Relaxed point defects in RbLiAlSnCuS5 (P2221)

Each is one defect in a periodic cell, named by the atoms that it adds and removes. Nearby atoms may have rearranged, and its site needn't be the most stable one. Unless it was free, the lattice is the bulk crystal's, which may come from another functional.

Ni in place of one Cu atom (Al8Cu7Li8NiRb8S40Sn8, charge +1, atomic moments summing to 1.8 μB), loosely relaxed in r2SCAN:
80
Lattice="0 0 11.0331 0 -10.8192 5.5165 15.0345 0 0" pbc="T T T"
S 2.507 -1.366 1.398
S 12.532 -1.351 1.364
Rb 7.543 -1.338 1.371
Sn 4.11 -2.706 2.755
Cu 13.785 -2.705 2.753
Al 1.311 -0.057 2.796
S 9.626 -6.789 4.112
S 0.015 -6.641 4.118
Rb 7.543 -4.074 4.14
S 12.533 -4.056 4.145
S 2.507 -4.044 4.112
S 9.628 -1.378 4.119
S 15.033 -1.309 4.143
S 5.41 -6.777 4.175
S 5.425 -1.374 4.152
Ni 1.091 -8.112 5.514
Sn 10.93 -8.115 5.513
Li 3.996 -5.402 5.512
Al 13.733 -5.363 5.531
Cu 1.268 -2.689 5.524
Sn 10.943 -2.7 5.517
Li 4.011 -0.005 5.521
Al 13.768 -0.004 5.513
S 0.016 -9.588 6.908
S 5.413 -9.457 6.858
S 9.623 -9.443 6.909
S 2.455 -6.813 6.88
S 12.553 -6.766 6.856
Rb 7.535 -6.742 6.894
S 0.001 -4.096 6.887
S 5.399 -4.038 6.884
S 9.632 -4.042 6.902
S 2.487 -1.319 6.943
Rb 7.534 -1.34 6.896
S 12.544 -1.346 6.862
Cu 13.817 -8.137 8.244
Li 11.025 -10.815 8.278
Sn 4.091 -8.167 8.274
Al 1.24 -5.414 8.255
Li 11.041 -5.407 8.269
Sn 4.073 -2.706 8.271
Cu 13.771 -2.706 8.271
Li 11.041 -0.001 8.273
S 2.493 -9.481 9.638
S 5.384 -6.789 9.636
S 9.648 -6.781 9.641
S -0.001 -6.709 9.65
S 2.487 -4.09 9.601
Rb 7.537 -4.071 9.65
S 9.633 -1.37 9.634
Rb 7.537 -9.481 9.655
S 12.564 -9.47 9.663
S 12.543 -4.062 9.68
S 5.394 -1.376 9.665
S 0 -1.314 9.656
Cu 1.252 -8.114 11.03
Sn 10.961 -8.115 11.03
Li 4.012 -5.403 11.024
Al 13.767 -5.405 11.03
Cu 1.268 -2.72 11.019
Sn 10.942 -2.707 11.025
Li 3.995 -0.006 11.033
Al 13.733 -0.045 11.011
S 0.001 -9.52 12.41
S 9.646 -9.45 12.415
S 5.386 -9.442 12.427
Rb 7.537 -6.75 12.406
S 12.563 -6.758 12.396
S 2.494 -6.747 12.422
S -0.001 -4.101 12.399
S 5.43 -4.041 12.398
S 9.627 -4.032 12.418
Al 1.311 -5.353 13.748
Al 1.24 -10.815 13.805
Sn 4.092 -8.063 13.786
Cu 13.818 -8.092 13.815
Li 11.025 -5.41 13.781
Rb 7.534 -9.49 15.166
S 12.554 -9.461 15.202
S 2.453 -9.414 15.18

Ni in place of one Cu atom (Al8Cu7Li8NiRb8S40Sn8, atomic moments summing to 1 μB), relaxed in r2SCAN:
80
Lattice="0 0 11.0331 0 -10.8192 5.5165 15.0345 0 0" pbc="T T T"
S 12.556 -1.334 1.349
S 2.504 -1.354 1.402
Rb 7.522 -1.33 1.367
Sn 4.093 -2.709 2.748
Cu 13.786 -2.708 2.747
Al 1.281 -0.014 2.763
Li 11.031 0.001 2.751
S 5.396 -6.795 4.146
S 9.629 -6.798 4.115
S 0.054 -6.697 4.138
S 2.505 -4.062 4.096
Rb 7.523 -4.086 4.132
S 12.556 -4.078 4.147
S 5.428 -1.384 4.143
S 9.634 -1.392 4.115
S 0.002 -1.303 4.131
Ni 1.248 -8.117 5.503
Sn 10.974 -8.116 5.507
Li 3.987 -5.425 5.513
Al 13.788 -5.412 5.51
Cu 1.265 -2.71 5.503
Sn 10.973 -2.72 5.505
Li 4.021 -0.002 5.511
Al 13.77 -0.004 5.503
S 0.052 -9.526 6.879
S 5.4 -9.445 6.871
S 9.628 -9.44 6.894
S 2.44 -6.772 6.912
Rb 7.516 -6.75 6.885
S 12.563 -6.766 6.858
S 0.004 -4.106 6.888
S 5.407 -4.045 6.878
S 9.63 -4.042 6.895
S 2.499 -1.347 6.907
Rb 7.523 -1.343 6.889
S 12.543 -1.348 6.857
Sn 4.058 -8.119 8.255
Cu 13.813 -8.138 8.25
Al 1.252 -5.406 8.276
Li 11.041 -5.416 8.263
Sn 4.074 -2.71 8.263
Cu 13.778 -2.707 8.265
Al 1.258 -0.011 8.254
S 2.501 -9.483 9.631
Rb 7.515 -9.485 9.642
S 5.403 -6.792 9.639
S 9.636 -6.79 9.638
S 2.497 -4.071 9.621
Rb 7.524 -4.075 9.644
S 9.632 -1.374 9.632
S 0.004 -1.307 9.643
S 12.553 -9.474 9.662
S 15.029 -6.707 9.652
S 12.544 -4.065 9.674
S 5.403 -1.378 9.655
Cu 1.255 -8.118 11.023
Sn 10.976 -8.117 11.026
Li 4.021 -5.409 11.022
Al 13.767 -5.411 11.03
Cu 1.265 -2.706 11.022
Sn 10.973 -2.695 11.027
Al 13.792 -0.001 11.024
S 15.03 -9.527 12.399
S 5.411 -9.446 12.412
S 9.631 -9.446 12.409
S 2.501 -6.751 12.415
Rb 7.517 -6.75 12.407
S 12.554 -6.759 12.391
S 0.003 -4.111 12.398
S 5.433 -4.036 12.395
S 9.632 -4.024 12.412
Li 11.041 -10.814 13.785
Sn 4.056 -8.123 13.789
Cu 13.819 -8.093 13.805
Al 1.283 -5.399 13.764
Li 11.03 -5.411 13.781
S 2.443 -9.468 15.138
Rb 7.515 -9.487 15.164
S 12.566 -9.468 15.19
Li 3.986 -10.813 16.535

Ni in place of one Cu atom (Al16Cu15Li16NiRb16S80Sn16, charge -1), relaxed in r2SCAN:
160
Lattice="0 10.8192 11.0331 0 10.8192 -11.0331 -15.0345 10.8192 0" pbc="T T T"
Rb -7.514 14.898 -9.653
S -9.625 17.613 -9.661
S -12.548 20.307 -9.629
Cu -1.246 13.514 -8.295
Li -4.012 16.229 -8.275
Sn -10.97 18.95 -8.282
Al -13.783 21.685 -8.293
S -2.487 12.168 -6.871
S -9.62 14.855 -6.895
S -5.416 14.851 -6.898
S -12.537 17.574 -6.92
Rb -7.524 17.564 -6.894
S -9.616 20.252 -6.882
S -15.027 20.351 -6.902
S -12.528 22.991 -6.935
Al -1.256 10.819 -5.524
Sn -4.07 13.521 -5.516
Li -11.03 16.221 -5.505
Al -1.253 16.226 -5.527
Cu -13.78 18.936 -5.517
Sn -4.075 18.935 -5.518
Li -11.03 21.647 -5.53
Cu -13.771 24.343 -5.532
S -2.485 9.475 -4.165
S -9.58 12.185 -4.176
S -2.489 14.89 -4.167
S -9.619 17.619 -4.155
Rb -7.52 9.492 -4.133
S -5.407 12.201 -4.117
S -12.528 14.881 -4.098
Rb -7.538 14.885 -4.134
S -15.026 17.521 -4.131
S -0.001 17.531 -4.139
S -5.415 17.609 -4.127
S -12.537 20.295 -4.112
Rb -7.523 20.307 -4.14
S -15.03 22.937 -4.14
S -9.623 23.018 -4.143
S -12.544 25.708 -4.115
Cu -1.256 8.105 -2.756
Li -4.002 10.815 -2.756
Cu -1.252 13.527 -2.763
Li -4.004 16.232 -2.76
Sn -10.97 18.919 -2.751
Cu -1.251 18.941 -2.753
Al -13.77 21.637 -2.763
Li -4.012 21.638 -2.758
Sn -10.963 24.349 -2.762
Al -13.769 27.056 -2.761
Sn -10.968 13.454 -2.737
Al -13.784 16.187 -2.74
S -5.415 9.445 -1.384
S 0.001 9.521 -1.381
Rb -7.53 12.159 -1.37
S -2.486 12.165 -1.354
S -9.609 14.842 -1.397
S -5.407 14.849 -1.392
S -12.548 17.563 -1.404
Rb -7.525 17.553 -1.379
S -2.492 17.576 -1.352
S -9.622 20.259 -1.376
S -5.42 20.253 -1.393
S -12.543 22.985 -1.408
Rb -7.515 22.973 -1.381
S -9.623 25.671 -1.367
S -15.033 25.755 -1.38
S -12.546 28.398 -1.404
S -2.484 6.739 -1.346
S -9.639 9.46 -1.348
S -12.61 12.23 -1.328
S -15.007 14.881 -1.349
Al -1.233 5.371 -0.011
Sn -4.068 8.105 -0.009
Al -1.26 10.816 0
Li -11.05 10.878 0.013
Ni -13.814 13.525 -0.003
Sn -4.07 13.525 -0.001
Li -11.053 16.173 -0.009
Al -1.261 16.235 -0.001
Cu -13.783 18.923 0.001
Sn -4.068 18.947 0.008
Li -11.03 21.633 -0.003
Al -1.233 21.68 0.009
Cu -13.777 24.346 0
Sn -4.072 24.344 -0.001
Li -11.03 27.055 0.001
Cu -13.783 29.766 0
S -15.007 12.17 1.348
S -12.611 14.82 1.329
S -9.643 17.595 1.346
S -2.482 20.311 1.345
S -2.504 4.067 1.354
S -0.001 6.693 1.379
S -5.417 6.8 1.396
Rb -7.524 9.5 1.381
S -2.492 9.476 1.351
S -9.611 12.213 1.397
S -5.404 12.204 1.396
Rb -7.529 14.895 1.372
S -2.487 14.885 1.352
S 0.001 17.529 1.381
S -5.412 17.61 1.389
S -12.547 20.291 1.405
Rb -7.525 20.299 1.375
S -15.032 22.934 1.38
S -9.626 23.019 1.363
S -5.42 23.02 1.39
S -12.542 25.705 1.409
Sn -10.969 13.6 2.739
Al -13.749 16.188 2.718
Cu -1.251 8.11 2.752
Li -4.005 10.816 2.761
Cu -1.252 13.524 2.762
Li -4.004 16.233 2.758
Sn -10.969 18.915 2.753
Cu -1.255 18.946 2.756
Al -13.769 21.636 2.761
Li -4.001 21.643 2.753
Sn -10.963 24.34 2.762
Al -13.771 27.053 2.764
S -0.001 4.111 4.129
S -5.418 9.443 4.13
S -0.001 9.521 4.138
Rb -7.539 12.168 4.137
S -5.413 14.854 4.123
S -12.549 17.56 4.101
Rb -7.52 17.564 4.135
S -9.627 20.251 4.134
S -5.407 20.261 4.127
S -12.544 22.982 4.116
Rb -7.519 22.969 4.14
S -15.03 25.751 4.14
S -2.492 6.756 4.162
S -2.491 12.16 4.165
S -9.577 14.873 4.172
S -2.486 17.575 4.164
Al -1.255 10.825 5.525
Sn -4.071 13.531 5.515
Li -11.017 16.236 5.513
Al -1.255 16.233 5.524
Cu -13.767 18.936 5.517
Sn -4.066 18.935 5.516
Li -11.018 21.635 5.52
Cu -13.772 24.347 5.532
S -2.492 9.474 6.868
S -0.001 12.12 6.903
S -5.414 12.203 6.902
Rb -7.518 14.903 6.895
S -2.486 14.882 6.871
S -9.628 17.623 6.898
S -5.406 17.613 6.91
S -12.549 20.311 6.933
Cu -1.246 13.536 8.292
Li -4.002 16.224 8.28
Sn -10.968 18.957 8.281
Al -13.749 21.683 8.315
S -5.421 14.853 9.647
S -0.001 9.537 9.654
S -2.504 12.164 9.676
Rb -7.527 17.574 9.66
